Relaxed surfaces of CsBiO3 (P63/mmc)

Miller indices refer to the conventional cell with roughly a = 6.3 Å, c = 5.8 Å. A slab's termination, or an adsorbate's site, needn't be the most stable one. Unless it was free, the lattice is the bulk crystal's, which may come from another functional.

A (10-10) slab (6 Bi, 6 Cs and 18 O atoms), relaxed in r2SCAN+rVV10 with the first 10 atoms held:
30
Lattice="5.7361 0 0 0 6.5093 0 0 0 31.4125" pbc="T T F"
Cs 1.434 3.255 13.827
O 1.434 0 14.121
O 4.302 1.373 14.914
O 4.302 5.136 14.914
Bi 0 0 15.706
Bi 2.868 0 15.706
O 1.434 1.373 16.499
O 1.434 5.136 16.499
O 4.302 0 17.292
Cs 4.302 3.255 17.585
Cs 1.434 0 8.373
O 1.434 3.255 8.48
O 4.302 1.859 9.296
O 4.302 4.651 9.296
Bi 2.873 3.255 10.05
Bi 5.731 3.255 10.05
O 1.434 1.881 10.849
O 1.434 4.629 10.849
O 4.302 3.255 11.646
Cs 4.302 0 11.971
Cs 1.434 0 19.441
O 1.434 3.255 19.767
O 4.302 1.881 20.564
O 4.302 4.629 20.564
Bi 0.005 3.255 21.363
Bi 2.863 3.255 21.363
O 1.434 1.859 22.116
O 1.434 4.651 22.116
O 4.302 3.255 22.932
Cs 4.302 0 23.04

A (21-30) slab (10 Bi, 10 Cs and 30 O atoms), relaxed in r2SCAN+rVV10 with the first 18 atoms held:
50
Lattice="5.7361 0 0 0 17.2219 0 0 0 27.8989" pbc="T T F"
O 1.434 16.895 12.118
O 1.434 7.9 12.451
Cs 4.302 14.762 12.529
O 4.302 6.343 12.751
O 1.434 2.268 13.017
Cs 1.434 11.071 13.239
O 4.302 0.711 13.317
O 4.302 8.938 13.65
Bi 0 7.381 13.949
Bi 2.868 7.381 13.949
O 1.434 5.824 14.249
O 1.434 14.05 14.582
Cs 4.302 3.69 14.66
O 4.302 12.494 14.882
O 1.434 8.419 15.148
Cs 1.434 0 15.37
O 4.302 6.862 15.448
O 4.302 15.088 15.78
O 1.434 12.905 8.286
O 4.302 11.227 8.607
Cs 1.434 15.888 9.127
O 4.302 13.881 9.486
Bi 0.001 12.315 9.716
Bi 2.867 12.315 9.716
O 1.434 10.751 10.075
O 1.434 1.765 10.336
Cs 4.302 8.881 10.476
O 4.302 0.173 10.634
O 1.434 13.333 10.967
Cs 1.434 4.739 11.286
O 4.302 11.792 11.253
O 4.302 2.806 11.559
Bi 2.874 1.224 11.811
Bi 5.73 1.224 11.811
Bi 0.006 13.538 16.088
Bi 2.862 13.538 16.088
O 1.434 11.956 16.34
O 1.434 2.97 16.646
Cs 4.302 10.022 16.613
O 4.302 1.429 16.932
O 1.434 14.589 17.265
Cs 1.434 5.881 17.423
O 4.302 12.997 17.563
O 4.302 4.011 17.824
Bi 2.869 2.447 18.183
Bi 5.735 2.447 18.183
O 1.434 0.881 18.413
Cs 4.302 16.095 18.772
O 1.434 3.534 19.292
O 4.302 1.857 19.613

A (11-20) slab (8 Bi, 8 Cs and 24 O atoms), relaxed in r2SCAN+rVV10 with the first 16 atoms held:
40
Lattice="5.7361 0 0 0 11.2744 0 0 0 28.8901" pbc="T T F"
Cs 4.302 1.879 12.818
O 1.434 4.052 12.818
Bi 0 5.637 12.818
Bi 2.868 5.637 12.818
O 4.302 7.223 12.818
Cs 1.434 9.395 12.818
O 4.302 4.844 14.191
O 1.434 6.43 14.191
O 1.434 0.793 14.699
O 4.302 10.482 14.699
Bi 0 0 16.072
Bi 2.868 0 16.072
O 4.302 1.585 16.072
Cs 1.434 3.758 16.072
Cs 4.302 7.516 16.072
O 1.434 9.689 16.072
O 1.434 0.854 8.308
O 4.302 10.42 8.308
Bi 0 0 9.599
Bi 2.868 0 9.599
O 4.302 1.593 9.666
Cs 1.434 3.553 9.716
Cs 4.302 7.721 9.716
O 1.434 9.681 9.666
O 1.434 0.781 11.018
O 4.302 10.493 11.018
O 4.302 4.862 11.425
O 1.434 6.412 11.425
O 1.434 0.775 17.465
O 4.302 10.5 17.465
O 4.302 4.856 17.872
O 1.434 6.419 17.872
Cs 4.302 2.084 19.175
O 1.434 4.044 19.224
O 4.302 7.23 19.224
Cs 1.434 9.19 19.175
Bi 0 5.637 19.291
Bi 2.868 5.637 19.291
O 4.302 4.783 20.582
O 1.434 6.492 20.582
